Relaxed surfaces of KTi2Te2O (P4/mmm)

Miller indices refer to the conventional cell with roughly a = 4.0 Å, c = 8.2 Å. A slab's termination, or an adsorbate's site, needn't be the most stable one. Unless it was free, the lattice is the bulk crystal's, which may come from another functional.

A (101) slab (12 K, 12 O, 24 Te and 24 Ti atoms, net moment 6.9 μB), relaxed in r2SCAN+rVV10:
72
Lattice="8.2402 0 0 0 18.3803 0 0 0 26.6111" pbc="T T F"
Ti 2.06 16.342 7.944
O 0.004 16.436 7.853
O 4.116 16.436 7.853
Ti 6.18 16.311 8.016
Te 6.18 4.666 8.633
Te 2.06 4.693 8.663
Te 2.06 13.715 8.724
Te 6.18 13.69 8.737
Ti 0.008 15.539 9.621
Ti 4.112 15.539 9.621
K 0.005 2.03 9.668
K 4.115 2.03 9.668
Ti 4.159 6.259 9.72
Ti 8.201 6.259 9.72
K 0.002 11.023 9.666
K 4.119 11.023 9.666
Te 2.06 8.132 10.238
Te 6.18 8.158 10.234
Te 2.06 17.415 10.488
Te 6.18 17.425 10.523
Ti 2.06 5.481 11.416
Ti 6.18 5.479 11.407
Ti 2.06 14.667 11.436
Ti 6.18 14.679 11.422
O 0.002 5.472 11.476
O 4.118 5.472 11.476
O 0.005 14.676 11.474
O 4.115 14.676 11.474
Te 6.18 2.784 12.449
Te 2.06 11.979 12.438
Te 6.18 11.987 12.439
Te 2.06 2.791 12.451
K 4.121 9.089 13.164
K 8.239 9.089 13.164
Ti 4.121 4.572 13.306
Ti 8.239 4.572 13.306
Ti 0.013 13.763 13.306
Ti 4.107 13.763 13.306
K 4.121 0.056 13.447
K 8.239 0.056 13.447
Te 2.06 6.354 14.16
Te 6.18 6.361 14.163
Te 2.06 15.547 14.173
Te 6.18 15.538 14.172
O 0.002 3.673 15.135
O 4.118 3.673 15.135
O 0.005 12.849 15.137
O 4.115 12.849 15.137
Ti 2.06 3.664 15.196
Ti 6.18 3.666 15.204
Ti 6.18 12.846 15.189
Ti 2.06 12.859 15.175
Te 2.06 10.11 16.123
Te 6.18 10.1 16.088
Te 2.06 1.012 16.373
Te 6.18 0.987 16.377
Ti 4.159 2.886 16.891
Ti 8.201 2.886 16.891
K 0.005 7.115 16.943
K 4.115 7.115 16.943
K 0.002 16.502 16.945
K 4.119 16.502 16.945
Ti 0.008 11.986 16.99
Ti 4.112 11.986 16.99
Te 2.06 4.452 17.949
Te 2.06 13.81 17.887
Te 6.18 13.836 17.874
Te 6.18 4.479 17.978
Ti 6.18 11.214 18.595
Ti 2.06 11.183 18.667
O 0.004 11.089 18.758
O 4.116 11.089 18.758

A (001) slab (8 K, 8 O, 16 Te and 16 Ti atoms), relaxed in r2SCAN+rVV10:
48
Lattice="8.2402 0 0 0 8.2402 0 0 0 31.9897" pbc="T T F"
K 4.12 0 8.305
K 0 4.12 8.305
Te 2.06 2.06 9.897
Te 6.18 2.06 9.91
Te 2.06 6.18 9.91
Te 6.18 6.18 9.897
O 0 0 11.906
Ti 2.055 0.002 11.883
O 4.12 0 11.868
Ti 0.002 2.055 11.883
Ti 4.118 2.065 11.883
O 0 4.12 11.868
Ti 2.065 4.118 11.883
O 4.12 4.12 11.906
Ti 6.175 4.122 11.883
Ti 4.122 6.175 11.883
Ti 8.239 6.185 11.883
Ti 6.185 8.239 11.883
Te 2.06 2.06 13.883
Te 6.18 2.06 13.868
Te 2.06 6.18 13.868
Te 6.18 6.18 13.883
K 0 0 15.993
K 4.12 0 15.997
K 0 4.12 15.997
K 4.12 4.12 15.993
Te 2.06 2.06 18.107
Te 6.18 2.06 18.122
Te 2.06 6.18 18.122
Te 6.18 6.18 18.107
O 0 0 20.122
Ti 2.065 0.002 20.106
O 4.12 0 20.083
Ti 0.002 2.065 20.106
Ti 4.118 2.055 20.106
O 0 4.12 20.083
Ti 2.055 4.118 20.106
O 4.12 4.12 20.122
Ti 6.185 4.122 20.106
Ti 4.122 6.185 20.106
Ti 8.239 6.175 20.106
Ti 6.175 8.239 20.106
Te 2.06 2.06 22.093
Te 6.18 2.06 22.079
Te 2.06 6.18 22.079
Te 6.18 6.18 22.093
K 0 0 23.685
K 4.12 4.12 23.685

A (212) slab (16 K, 16 O, 32 Te and 32 Ti atoms, net moment 4.3 μB), relaxed in r2SCAN+rVV10 with the first 36 atoms held:
96
Lattice="11.6355 0 0 0.0358 14.2577 0 0 0 29.851" pbc="T T F"
Ti 7.259 1.201 12.823
Ti 1.459 8.331 12.826
Te 11.587 3.611 13.642
Te 5.777 10.749 13.636
O 5.8 0.015 13.665
K 11.618 0.015 13.665
Te 5.859 3.538 13.694
Ti 8.719 3.58 13.665
K 5.818 7.144 13.665
O 11.635 7.144 13.665
Te 0.048 10.676 13.688
Ti 2.917 10.707 13.666
Ti 10.177 5.956 14.505
Ti 4.377 13.086 14.507
Ti 5.799 1.204 15.347
Te 8.659 1.246 15.317
K 2.9 4.77 15.346
O 8.718 4.77 15.346
Ti 11.636 8.335 15.346
Te 2.869 8.366 15.323
O 2.918 11.899 15.346
K 8.736 11.899 15.346
Te 2.93 1.173 15.369
Te 8.777 8.293 15.375
Ti 7.259 3.584 16.188
Ti 1.459 10.711 16.186
O 5.8 2.396 17.028
K 11.618 2.396 17.028
Ti 8.717 5.959 17.028
Te 11.576 6.001 16.998
K 5.818 9.525 17.028
O 11.635 9.525 17.028
Ti 2.919 13.09 17.027
Te 5.787 13.121 17.005
Te 5.848 5.928 17.05
Te 0.059 13.048 17.057
Te 8.285 10.978 7.896
Te 9.22 4.299 8.129
Te 2.824 3.804 8.198
K 8.874 7.651 8.332
K 3.124 0.119 8.507
Ti 9.654 1.712 8.498
Te 3.07 10.688 8.545
O 8.653 0.11 8.799
Ti 0.192 3.481 8.786
Ti 5.778 10.653 8.91
Ti 7.515 13.029 9.531
Ti 1.512 5.771 9.625
K 5.954 4.646 9.92
K 11.511 11.72 9.869
Te 0.032 1.102 10.238
Te 0.19 8.183 10.194
Te 5.933 1.141 10.27
Te 5.814 8.307 10.263
O 5.892 11.937 10.305
O 0.082 4.629 10.383
Ti 3.005 8.475 10.369
Ti 8.774 1.003 10.634
Ti 10.063 3.481 10.887
Ti 4.391 10.747 11.177
K 2.946 2.45 11.882
Te 8.813 5.871 11.942
Te 2.937 6.06 11.934
K 8.774 9.394 11.942
O 8.733 2.397 12.02
Ti 0.036 5.948 12.016
O 2.923 9.549 11.998
Te 2.992 13.057 11.991
Ti 5.864 13.12 11.998
Te 8.714 12.912 12.055
Ti 10.19 8.31 17.828
Ti 4.386 1.305 18.144
Ti 5.985 3.569 18.569
Te 2.953 3.741 18.627
Te 8.74 3.675 18.714
O 8.656 7.106 18.697
Te 8.717 10.683 18.696
Te 2.891 10.801 18.698
K 8.919 14.241 18.736
O 2.843 0.123 18.822
Ti 11.575 10.607 18.835
K 3.036 7.368 19.131
Ti 1.307 13.168 19.464
Ti 7.085 5.966 19.565
Ti 8.774 8.378 20.09
O 0.211 11.882 20.127
Ti 2.473 1.564 20.196
Te 6.118 0.989 20.291
O 5.904 4.598 20.314
Te 11.464 8.244 20.471
K 5.763 11.676 20.506
Te 11.565 1.103 20.613
K 11.476 4.701 20.563
Ti 4.677 3.153 20.704
Te 6.195 8.146 20.97
O 3.223 2.365 21.61

A (101) slab (12 K, 12 O, 24 Te and 24 Ti atoms), relaxed in r2SCAN+rVV10 with the first 24 atoms held:
72
Lattice="8.2402 0 0 0 18.3803 0 0 0 25.6641" pbc="T T F"
O 0 7.343 11.464
Ti 2.06 7.342 11.465
O 4.12 7.343 11.464
Ti 6.18 7.344 11.463
O 0 16.533 11.464
Ti 2.06 16.534 11.463
O 4.12 16.533 11.464
Ti 6.18 16.533 11.465
Te 2.06 4.634 12.41
Te 6.18 4.647 12.417
Te 2.06 13.837 12.417
Te 6.18 13.824 12.41
K 0 1.824 13.306
K 4.12 1.824 13.306
Ti 0.001 6.42 13.306
Ti 4.119 6.42 13.306
K 0 11.015 13.306
K 4.12 11.015 13.306
Ti 4.122 15.61 13.306
Ti 8.239 15.61 13.306
Te 2.06 8.205 14.201
Te 6.18 8.192 14.194
Te 2.06 17.382 14.194
Te 6.18 17.396 14.201
O 0.027 9.111 7.794
O 4.093 9.111 7.794
O 4.148 18.302 7.794
O 8.213 18.302 7.794
Ti 2.06 9.022 7.872
Ti 6.18 9.003 7.911
Ti 2.06 18.193 7.911
Ti 6.18 18.212 7.872
Te 2.06 6.411 8.722
Te 6.18 6.398 8.716
Te 2.06 15.588 8.716
Te 6.18 15.601 8.722
Ti 0.01 8.204 9.603
Ti 4.11 8.204 9.603
Ti 4.13 17.395 9.603
Ti 8.23 17.395 9.603
K 4.126 3.773 9.716
K 8.234 3.773 9.716
K 0.006 12.963 9.716
K 4.114 12.963 9.716
Te 2.06 0.887 10.449
Te 6.18 0.866 10.443
Te 2.06 10.056 10.443
Te 6.18 10.077 10.449
O 4.123 5.479 15.111
O 8.237 5.479 15.111
O 0.003 14.67 15.111
O 4.117 14.67 15.111
Ti 2.06 5.49 15.154
Ti 6.18 5.486 15.16
Ti 2.06 14.676 15.16
Ti 6.18 14.68 15.154
Te 2.06 2.783 16.29
Te 6.18 2.802 16.281
Te 2.06 11.992 16.281
Te 6.18 11.973 16.29
Ti 0.033 4.668 16.849
Ti 4.087 4.668 16.849
Ti 4.153 13.858 16.849
Ti 8.207 13.858 16.849
K 4.124 8.998 17.044
K 8.236 8.998 17.044
K 0.004 18.189 17.044
K 4.116 18.189 17.044
Te 6.18 6.237 17.917
Te 2.06 6.259 17.937
Te 2.06 15.427 17.917
Te 6.18 15.449 17.937

A (302) slab (20 K, 20 O, 40 Te and 40 Ti atoms, net moment 5.1 μB), relaxed in r2SCAN+rVV10 with the first 50 atoms held:
120
Lattice="8.2402 0 0 0 25.9857 0 0 0 29.89" pbc="T T F"
Ti 4.122 5.831 12.34
Ti 8.239 5.831 12.34
K 0 1.282 12.991
K 4.12 1.282 12.991
Te 2.06 7.712 12.969
Te 6.18 7.726 12.974
O 0 14.275 12.991
Ti 2.06 14.276 12.99
O 4.12 14.275 12.991
Ti 6.18 14.275 12.993
Te 2.06 20.825 13.009
Te 6.18 20.839 13.014
Ti 0.001 22.719 13.643
Ti 4.119 22.719 13.643
O 0 5.178 14.294
Ti 2.06 5.177 14.295
O 4.12 5.178 14.294
Ti 6.18 5.178 14.292
Te 2.06 11.742 14.316
Te 6.18 11.727 14.311
K 0 18.171 14.294
K 4.12 18.171 14.294
Te 2.06 24.614 14.276
Te 6.18 24.6 14.271
Ti 4.122 13.622 14.945
Ti 8.239 13.622 14.945
Te 2.06 2.63 15.614
Te 6.18 2.644 15.619
K 0 9.073 15.596
K 4.12 9.073 15.596
Te 2.06 15.502 15.574
Te 6.18 15.517 15.579
O 0 22.066 15.596
Ti 2.06 22.067 15.595
O 4.12 22.066 15.596
Ti 6.18 22.066 15.598
Ti 0.001 4.525 16.248
Ti 4.119 4.525 16.248
Te 2.06 6.419 16.881
Te 6.18 6.405 16.876
O 0 12.969 16.899
Ti 2.06 12.968 16.9
O 4.12 12.969 16.899
Ti 6.18 12.969 16.897
Te 2.06 19.533 16.921
Te 6.18 19.518 16.916
K 0 25.962 16.899
K 4.12 25.962 16.899
Ti 4.122 21.413 17.55
Ti 8.239 21.413 17.55
Te 2.06 5.3 7.719
Te 6.18 5.289 7.69
O 0.001 24.566 7.846
O 4.119 24.566 7.846
Ti 2.06 24.488 7.953
Ti 6.18 24.468 8.032
K 0.006 11.55 8.086
K 4.114 11.55 8.086
Ti 4.145 6.994 8.555
Ti 8.216 6.994 8.555
Te 2.06 8.924 8.81
Te 6.18 8.941 8.795
K 0.002 2.823 9.063
K 4.118 2.823 9.063
Te 2.06 22.013 9.12
Te 6.18 21.987 9.134
Ti 0.009 23.947 9.734
Ti 4.111 23.947 9.734
Te 2.06 13.212 10.248
Te 6.18 13.216 10.231
Ti 6.18 6.468 10.348
Te 2.06 25.935 10.298
Te 6.18 25.954 10.331
O 0.002 6.472 10.406
Ti 2.06 6.459 10.362
O 4.118 6.472 10.406
K 0 19.502 10.452
K 4.12 19.502 10.452
Ti 4.136 14.908 11.179
Ti 8.225 14.908 11.179
Te 2.06 16.807 11.497
Te 6.18 16.813 11.478
K 0.004 10.38 11.619
K 4.116 10.38 11.619
Ti 6.18 23.372 11.645
Te 2.06 3.944 11.719
Te 6.18 3.939 11.702
O 0.006 23.378 11.7
Ti 2.06 23.364 11.659
O 4.114 23.378 11.7
Ti 2.06 3.897 18.187
O 4.121 3.905 18.186
Ti 6.18 3.881 18.238
O 8.239 3.905 18.186
K 0.006 16.58 18.232
K 4.114 16.58 18.232
Te 2.06 23.299 18.185
Te 6.18 23.296 18.203
Te 2.06 10.483 18.425
Te 6.18 10.458 18.423
Ti 4.156 12.399 18.72
Ti 8.204 12.399 18.72
Ti 2.06 20.832 19.352
Ti 6.18 20.817 19.368
Te 2.06 1.383 19.547
K 0.003 7.739 19.458
K 4.117 7.739 19.458
O 4.157 20.73 19.461
O 8.203 20.73 19.461
Te 6.18 1.363 19.567
Te 2.06 14.09 19.567
Te 6.18 14.118 19.588
Ti 4.129 3.285 20.148
Ti 8.232 3.285 20.148
Te 2.06 5.187 20.769
Te 6.18 5.192 20.795
Ti 2.06 2.709 21.942
Ti 6.18 2.7 21.971
O 4.149 2.673 22.068
O 8.211 2.673 22.068

A (112) slab (12 K, 12 O, 24 Te and 24 Ti atoms, net moment 4.6 μB), relaxed in r2SCAN+rVV10:
72
Lattice="11.6533 0 0 5.8267 10.0714 0 0 0 29.8177" pbc="T T F"
K 5.749 3.841 7.985
Te 16.866 9.403 8.089
O 8.577 8.424 8.158
Te 5.922 0.045 8.605
Te 14.259 5.284 8.698
K 2.457 1.023 8.837
Te 8.745 5.227 8.93
Ti 7.157 7.706 9.055
Ti 10.106 7.801 9.052
Ti 12.926 7.768 9.261
Ti 15.799 7.368 9.412
K 8.842 1.706 9.927
O 5.755 6.603 10.167
O 11.583 6.861 10.255
Te 11.685 3.443 11.281
Ti 7.286 5.827 11.337
Ti 10.162 5.865 11.349
Ti 13.177 5.909 11.302
Te 5.79 3.358 11.375
Te 8.616 8.351 11.398
Ti 4.397 5.794 11.508
Te 14.529 8.405 11.507
K 5.711 0.035 12.341
K 11.668 0.13 12.527
O 2.916 4.989 12.521
O 8.726 5.001 12.533
Ti 7.274 4.169 13.731
Ti 10.209 4.161 13.668
Ti 13.106 4.163 13.668
Te 11.659 6.628 13.669
Te 5.825 6.656 13.722
Te 2.934 1.719 13.772
Te 8.714 1.724 13.766
Ti 4.393 4.153 13.761
O 11.64 3.319 14.866
K 8.783 8.352 14.865
O 5.84 3.34 14.952
K 14.524 8.379 14.953
Te 2.893 4.94 16.046
Te 0.002 0.003 16.096
Te 5.821 0.031 16.149
Ti 4.374 2.496 16.15
Ti 7.272 2.498 16.149
Ti 10.206 2.49 16.087
Ti 13.088 2.506 16.056
Te 8.766 4.936 16.051
O 2.91 1.67 17.297
O 8.754 1.658 17.285
K 5.812 6.529 17.29
K 11.769 6.624 17.477
Ti 1.43 0.866 18.31
Te 8.778 8.325 18.31
Te 11.69 3.301 18.443
Te 14.691 8.38 18.42
Ti 4.303 0.75 18.516
Ti 7.318 0.794 18.469
Ti 10.194 0.832 18.48
Te 5.795 3.216 18.536
O 11.724 9.869 19.563
O 0.071 0.057 19.651
K 8.638 4.954 19.89
Ti 7.507 9.363 20.406
Ti 10.381 8.963 20.557
Ti 13.201 8.93 20.766
Ti 16.149 9.025 20.763
Te 8.735 1.432 20.888
K 3.37 5.636 20.981
Te 3.221 1.375 21.12
Te 11.558 6.615 21.212
Te 6.441 7.328 21.729
O 14.73 8.306 21.66
K 11.732 2.818 21.833

A (212) slab (16 K, 16 O, 32 Te and 32 Ti atoms, net moment 0.9 μB), relaxed in r2SCAN+rVV10 with the first 26 atoms held:
96
Lattice="11.6355 0 0 0.0358 14.2577 0 0 0 29.0069" pbc="T T F"
Ti 1.459 5.948 12.821
Ti 7.295 13.079 12.823
Te 11.576 1.239 13.634
Te 5.787 8.359 13.64
Te 5.848 1.166 13.686
Ti 8.717 1.197 13.663
K 5.818 4.762 13.663
O 11.635 4.762 13.663
Te 0.059 8.286 13.692
Ti 2.919 8.328 13.662
O 5.836 11.891 13.663
K 11.653 11.891 13.663
Ti 10.177 3.576 14.505
Ti 4.377 10.703 14.502
K 2.9 2.388 15.344
O 8.718 2.388 15.344
Te 2.859 5.994 15.315
Ti 11.634 5.952 15.345
O 2.918 9.517 15.344
K 8.736 9.517 15.344
Ti 5.837 13.083 15.343
Te 8.705 13.114 15.321
Te 8.766 5.921 15.367
Te 2.977 13.041 15.373
Ti 7.259 1.201 16.183
Ti 1.459 8.331 16.186
Te 8.103 8.625 7.824
Te 9.219 1.939 8.126
Te 2.815 1.253 8.302
K 8.89 5.313 8.287
K 3.162 12.005 8.518
Ti 9.687 13.606 8.481
Te 3.019 8.419 8.569
Ti 0.182 1.181 8.841
O 8.657 12.021 8.775
O 2.823 4.793 8.893
Ti 5.674 8.258 8.966
Ti 7.478 10.683 9.502
Ti 1.678 3.501 9.566
K 5.852 2.345 9.835
K 11.455 9.368 9.89
Ti 3.018 6.047 10.183
Te 0.051 12.994 10.237
Te 0.063 5.861 10.291
Te 5.862 5.971 10.342
O 5.839 9.571 10.301
Te 5.962 13.028 10.31
O 0.091 2.314 10.388
Ti 8.795 12.916 10.618
Ti 10.093 1.118 10.916
Ti 4.364 8.372 11.223
K 2.916 0.087 11.86
O 8.728 0.017 12.032
Te 8.798 3.481 11.958
Ti 0.037 3.571 12.005
Te 2.928 3.632 12.042
K 8.808 7.016 11.991
O 2.918 7.16 11.969
Te 8.682 10.557 12.031
Te 2.968 10.686 12.006
Ti 5.815 10.716 12.013
O 5.79 0.005 16.975
Ti 8.738 3.563 16.994
Te 11.585 3.593 17.001
Te 5.871 3.723 16.976
O 11.635 7.119 17.038
K 5.746 7.264 17.016
Te 11.625 10.648 16.965
Ti 2.881 10.709 17.002
Te 5.755 10.799 17.049
K 11.637 14.192 17.147
Ti 10.189 5.908 17.784
Ti 4.46 13.162 18.091
Ti 5.758 1.364 18.389
O 2.827 11.966 18.619
Te 8.592 1.252 18.696
O 8.715 4.709 18.705
Te 8.691 8.309 18.664
Te 2.855 8.419 18.716
Te 2.867 1.286 18.77
Ti 11.536 8.232 18.824
K 3.098 4.912 19.117
K 8.702 11.934 19.172
Ti 1.239 10.778 19.441
Ti 7.075 3.596 19.505
Ti 8.88 6.022 20.041
O 0.095 9.487 20.114
O 5.896 2.258 20.232
Ti 2.735 13.098 20.166
Te 11.535 5.86 20.438
Ti 4.867 0.674 20.526
K 11.392 2.275 20.489
K 5.663 8.967 20.72
Te 0.102 13.027 20.705
Te 5.335 12.341 20.881
Te 6.45 5.654 21.183

A (312) slab (20 K, 20 O, 40 Te and 40 Ti atoms, net moment 1.8 μB), relaxed in r2SCAN+rVV10 with the first 52 atoms held:
120
Lattice="11.6355 0 0 5.8714 19.3006 0 0 0 30.4628" pbc="T T F"
K 2.9 0.888 12.748
O 8.718 0.888 12.748
O 5.836 10.538 12.748
K 11.653 10.538 12.748
Te 2.859 4.443 13.347
Te 11.612 14.093 13.347
Te 8.766 4.362 13.385
Ti 11.634 4.397 13.369
Ti 4.377 9.222 13.367
Te 5.884 14.012 13.385
Ti 8.752 14.047 13.369
Ti 13.13 18.872 13.367
O 2.918 7.907 13.99
K 8.736 7.907 13.99
K 5.854 17.558 13.99
O 11.671 17.558 13.99
Te 5.859 1.722 14.632
Ti 8.719 1.768 14.61
Te 11.587 1.803 14.594
Ti 13.094 6.593 14.612
Ti 5.837 11.418 14.61
Te 14.612 11.372 14.632
Te 8.705 11.453 14.594
Ti 10.212 16.243 14.612
K 5.818 5.277 15.231
O 11.635 5.277 15.231
O 8.753 14.927 15.231
K 14.571 14.927 15.231
Te 5.777 8.832 15.831
Te 14.53 18.483 15.831
Ti 10.177 3.961 15.851
Ti 2.917 8.786 15.853
Te 11.684 8.751 15.869
Ti 7.295 13.612 15.851
Te 8.802 18.402 15.869
Ti 11.67 18.436 15.853
K 2.9 2.647 16.473
O 8.718 2.647 16.473
O 5.836 12.297 16.473
K 11.653 12.297 16.473
Ti 7.259 1.332 17.096
Te 8.777 6.111 17.116
Te 2.869 6.192 17.077
Ti 11.636 6.158 17.094
Ti 4.377 10.982 17.096
Te 5.895 15.761 17.116
Ti 8.754 15.808 17.094
Te 11.623 15.843 17.077
O 5.8 0.016 17.715
K 11.618 0.016 17.715
K 8.736 9.667 17.715
O 14.553 9.667 17.715
O 11.224 1.671 8.202
Ti 9.817 0.68 8.98
K 11.853 9.147 9.031
Te 2.783 3.346 9.125
Te 11.314 12.514 9.099
O 14.42 18.487 9.112
Te 6.017 12.242 9.527
Ti 12.032 2.233 9.69
Te 8.328 2.723 9.76
Ti 13.024 17.261 9.777
Ti 8.725 12.198 9.932
K 6.123 15.68 10.214
O 11.718 15.875 10.276
K 8.772 6.068 10.366
Te 3.102 9.511 10.782
Te 8.713 9.619 10.808
Ti 10.451 14.489 10.818
Te 17.428 19.138 10.931
Te 11.578 19.272 10.934
Ti 8.492 0 11.008
Ti 1.447 4.637 11.012
Ti 5.904 9.789 11.003
K 14.426 12.994 11.15
O 11.631 3.384 11.379
K 5.528 3.552 11.386
O 8.832 13.187 11.521
Ti 10.102 2.116 11.801
Te 5.77 7.1 11.922
Te 11.793 6.921 11.982
Te 14.552 16.655 12.029
Ti 7.322 11.874 12.142
Te 8.857 16.577 12.079
Ti 2.975 7.069 12.22
Ti 11.679 16.686 12.153
Ti 5.779 13.135 18.243
Ti 8.709 3.518 18.31
Ti 13.066 8.33 18.32
Te 5.837 3.549 18.434
Te 11.531 3.627 18.384
Te 14.619 13.105 18.541
Te 8.595 13.283 18.481
Ti 10.287 18.089 18.662
O 11.557 7.017 18.941
K 14.86 16.653 19.077
O 8.758 16.821 19.084
K 5.963 7.21 19.313
Ti 6.025 0.904 19.455
Te 8.811 0.933 19.529
Te 2.961 1.066 19.532
Ti 14.485 10.416 19.46
Ti 7.306 15.568 19.45
Ti 9.938 5.715 19.645
Te 11.676 10.585 19.655
Te 5.652 10.694 19.681
K 11.617 14.136 20.097
O 8.671 4.33 20.187
K 2.631 4.525 20.249
Ti 11.664 8.006 20.531
Ti 7.365 2.943 20.685
Te 12.061 17.482 20.702
Ti 8.357 17.972 20.773
Te 2.736 7.963 20.935
Te 5.97 16.858 21.337
O 5.969 1.717 21.351
Te 9.075 7.691 21.364
K 8.536 11.057 21.432
Ti 4.7 0.223 21.483
O 9.165 18.534 22.261

A (312) slab (20 K, 20 O, 40 Te and 40 Ti atoms, net moment 0.5 μB), relaxed in r2SCAN+rVV10 with the first 44 atoms held:
120
Lattice="11.6355 0 0 5.8714 19.3006 0 0 0 27.979" pbc="T T F"
Ti 10.177 2.203 12.128
Ti 2.919 7.029 12.126
Te 11.695 6.983 12.148
Te 5.787 7.064 12.11
Ti 7.295 11.854 12.128
Te 8.813 16.633 12.148
Ti 11.672 16.679 12.126
Te 14.541 16.714 12.11
K 2.9 0.888 12.748
O 8.718 0.888 12.748
O 5.836 10.538 12.748
K 11.653 10.538 12.748
Te 2.859 4.443 13.347
Te 11.612 14.093 13.347
Te 8.766 4.362 13.385
Ti 11.634 4.397 13.369
Ti 4.377 9.222 13.367
Te 5.884 14.012 13.385
Ti 8.752 14.047 13.369
Ti 13.13 18.872 13.367
O 2.918 7.907 13.99
K 8.736 7.907 13.99
K 5.854 17.558 13.99
O 11.671 17.558 13.99
Te 5.859 1.722 14.632
Ti 8.719 1.768 14.61
Te 11.587 1.803 14.594
Ti 13.094 6.593 14.612
Ti 5.837 11.418 14.61
Te 14.612 11.372 14.632
Te 8.705 11.453 14.594
Ti 10.212 16.243 14.612
K 5.818 5.277 15.231
O 11.635 5.277 15.231
O 8.753 14.927 15.231
K 14.571 14.927 15.231
Te 5.777 8.832 15.831
Te 14.53 18.483 15.831
Ti 10.177 3.961 15.851
Ti 2.917 8.786 15.853
Te 11.684 8.751 15.869
Ti 7.295 13.612 15.851
Te 8.802 18.402 15.869
Ti 11.67 18.436 15.853
Te 5.377 5.595 7.728
K 5.862 2.189 7.807
Te 14.019 15.244 7.796
O 11.401 1.552 8.062
Te 11.774 5.27 8.318
Te 8.847 14.937 8.305
Ti 6.992 10.002 8.495
Ti 2.873 5.113 8.659
Ti 11.521 14.747 8.69
Ti 10.027 0.521 8.781
K 11.898 8.716 8.925
O 5.722 8.781 9.105
K 8.704 18.398 9.079
O 14.525 18.461 9.101
Ti 11.696 2.678 9.492
Te 11.556 12.234 9.593
Te 5.932 12.272 9.576
Te 2.894 2.583 9.654
Te 8.664 2.669 9.723
Ti 4.526 7.341 9.658
Ti 8.761 12.433 9.698
Ti 13.308 17.074 9.661
K 5.624 15.732 9.863
K 8.688 6.107 9.967
O 11.681 15.841 10.242
O 2.96 6.138 10.285
Te 8.699 9.732 10.631
Te 11.704 19.216 10.82
Ti 13.051 4.82 10.922
Te 2.978 9.56 10.857
Ti 5.792 9.679 10.947
Ti 10.22 14.502 10.934
Te 17.439 19.244 10.957
Ti 14.504 19.29 10.983
K 14.523 13.131 11.186
K 5.767 3.529 11.526
O 11.624 3.469 11.456
O 8.735 13.188 11.529
K 2.95 2.636 16.453
O 8.729 2.696 16.523
O 5.854 12.277 16.45
K 11.702 12.335 16.793
Te 8.785 6.221 17.022
Ti 11.72 6.175 16.996
Ti 4.369 10.963 17.045
Ti 8.797 15.786 17.032
Ti 7.302 1.345 17.057
Te 11.611 15.905 17.122
Te 2.885 6.249 17.159
Te 5.89 15.733 17.348
O 5.758 0.026 17.694
O 14.543 9.624 17.737
K 0.03 0.058 18.012
K 8.965 9.733 18.117
Te 11.689 3.496 18.256
Te 5.824 3.582 18.325
Ti 12.917 8.391 18.318
Ti 5.829 13.032 18.281
Ti 10.063 18.124 18.321
Te 8.657 13.193 18.403
Te 14.669 13.232 18.386
Ti 8.657 3.487 18.488
O 11.7 7.004 18.878
K 5.885 7.068 18.9
O 8.868 16.685 18.874
K 14.326 16.749 19.054
Ti 10.326 5.644 19.198
Ti 5.844 1.052 19.32
Ti 14.703 10.719 19.289
Ti 7.597 15.463 19.484
Te 8.58 0.894 19.661
Te 5.742 10.528 19.674
O 8.952 4.613 19.917
K 2.856 3.975 20.172
Te 12.206 10.221 20.183
Te 3.341 0.57 20.251

A (102) slab (8 K, 8 O, 16 Te and 16 Ti atoms), relaxed in r2SCAN+rVV10 with the first 14 atoms held:
48
Lattice="8.2402 0 0 0 11.6355 0 0 0 27.1964" pbc="T T F"
Ti 0.001 10.177 12.143
Ti 4.119 10.177 12.143
Te 6.18 11.576 13.547
K 0 2.9 13.598
K 4.12 2.9 13.598
Te 6.18 5.848 13.637
Te 2.06 5.859 13.648
O 0 8.718 13.598
Ti 2.06 8.719 13.597
O 4.12 8.718 13.598
Ti 6.18 8.717 13.599
Te 2.06 11.587 13.558
Ti 4.122 7.259 15.052
Ti 8.239 7.259 15.052
Te 6.18 0.537 7.784
Te 2.06 0.565 7.755
K 0.004 9.593 8.045
K 4.116 9.593 8.045
Ti 0.017 1.485 9.428
Ti 4.103 1.485 9.428
Te 2.06 3.021 10.599
Te 6.18 2.998 10.614
O 4.123 0.003 10.681
O 8.238 0.003 10.681
Ti 2.06 0.112 10.655
Ti 6.18 0.072 10.686
Te 2.06 8.775 10.654
Te 6.18 8.785 10.684
K 0.002 5.876 10.887
K 4.118 5.876 10.887
O 4.123 5.745 16.437
O 8.237 5.745 16.437
K 0.001 11.462 16.422
K 4.119 11.462 16.422
Ti 2.06 5.77 16.536
Ti 6.18 5.812 16.501
Te 2.06 8.617 16.468
Te 6.18 8.633 16.475
Te 2.06 2.853 16.615
Te 6.18 2.869 16.607
Ti 0.006 4.377 17.98
Ti 4.114 4.377 17.98
Te 6.18 5.813 19.326
O 0.031 2.944 19.415
O 4.089 2.944 19.415
Ti 2.06 3.073 19.382
Ti 6.18 3.087 19.359
Te 2.06 5.805 19.351

A (110) slab (8 K, 8 O, 16 Te and 16 Ti atoms), relaxed in r2SCAN+rVV10:
48
Lattice="8.2149 0 0 0 11.6533 0 0 0 27.2133" pbc="T T F"
Ti 0 4.47 8.313
Ti 0 10.297 8.313
K 4.107 2.899 9.188
Te 2.093 5.813 9.155
Te 6.122 5.813 9.155
K 4.107 8.726 9.188
Te 2.093 11.639 9.155
Te 6.122 11.639 9.155
O 0 2.95 9.3
O 0 8.777 9.3
Ti 0 1.427 10.601
Ti 0 7.253 10.601
Ti 0 4.354 10.831
Ti 0 10.181 10.831
Te 1.991 2.887 12.149
Te 6.223 2.887 12.149
K 4.107 5.786 12.128
Te 1.991 8.714 12.149
Te 6.223 8.714 12.149
K 4.107 11.612 12.128
O 0 0.007 12.16
O 0 5.834 12.16
Ti 0 1.477 13.578
Ti 0 7.304 13.578
Ti 0 4.405 13.653
Ti 0 10.231 13.653
K 4.107 2.875 15.087
O 0 2.953 15.075
Te 2.011 5.798 15.082
Te 6.204 5.798 15.082
K 4.107 8.701 15.087
O 0 8.779 15.075
Te 2.011 11.624 15.082
Te 6.204 11.624 15.082
Ti 0 1.432 16.368
Ti 0 7.259 16.368
Ti 0 4.339 16.626
Ti 0 10.166 16.626
O 0 0.031 17.913
O 0 5.857 17.913
K 4.107 5.817 18.048
K 4.107 11.644 18.048
Te 2.09 2.905 18.069
Te 6.125 2.905 18.069
Te 2.09 8.732 18.069
Te 6.125 8.732 18.069
Ti 0 1.554 18.897
Ti 0 7.38 18.897
